Relaxed point defects in PaPt8 (I4/mmm)

Each is one defect in a periodic cell, named by the atoms that it adds and removes. Nearby atoms may have rearranged, and its site needn't be the most stable one. Unless it was free, the lattice is the bulk crystal's, which may come from another functional.

One Pt vacancy (Pa6Pt47), relaxed in r2SCAN:
53
Lattice="0 -8.5179 -4.0842 -8.5179 -8.5179 -8.1684 0 0 -12.2525" pbc="T T T"
Pt -7.019 -7.019 -18.508
Pt -7.122 -12.767 -18.381
Pt -4.244 -9.965 -18.384
Pt -7.063 -9.928 -18.393
Pa -8.475 -8.475 -16.379
Pt -5.654 -8.527 -16.356
Pt -5.705 -5.705 -16.354
Pt -8.485 -14.165 -16.305
Pt -5.691 -11.379 -16.314
Pt -2.817 -8.55 -16.318
Pt -4.269 -9.98 -14.274
Pt -7.094 -9.906 -14.293
Pt -7.085 -7.085 -14.288
Pt -4.249 -7.122 -14.297
Pt -1.41 -7.063 -14.309
Pa -4.274 -4.274 -14.295
Pt -1.447 -4.244 -14.3
Pt -7.123 -12.741 -14.248
Pt -8.504 -14.15 -12.26
Pt -2.805 -8.542 -12.268
Pt -0.01 -5.654 -12.272
Pt -5.717 -11.377 -12.249
Pa -8.476 -8.476 -12.217
Pt -5.647 -8.485 -12.221
Pt -5.681 -5.681 -12.236
Pt -2.861 -5.691 -12.23
Pt -2.873 -2.873 -12.212
Pt -0.032 -2.817 -12.234
Pt -7.126 -12.756 -10.258
Pt -4.251 -9.978 -10.218
Pt -7.084 -9.918 -10.196
Pt -4.223 -7.123 -10.163
Pt -1.388 -7.094 -10.209
Pt -1.463 -4.269 -10.189
Pt -1.416 -1.416 -10.203
Pt -7.013 -7.013 -10.087
Pa -4.35 -4.35 -10.127
Pt -5.687 -11.397 -8.194
Pt -2.809 -8.554 -8.173
Pa -8.498 -8.498 -8.162
Pt -5.632 -8.504 -8.176
Pt -2.859 -5.717 -8.165
Pt -2.868 -2.868 -8.156
Pt -0.024 -2.805 -8.184
Pt -4.238 -7.126 -6.173
Pa -4.359 -4.359 -6.207
Pt -1.4 -7.084 -6.112
Pt -1.461 -4.251 -6.134
Pt -1.399 -1.399 -6.139
Pt -2.879 -5.687 -4.11
Pt -2.871 -2.871 -4.125
Pt -0.036 -2.809 -4.089
Pt -1.423 -1.423 -2.04
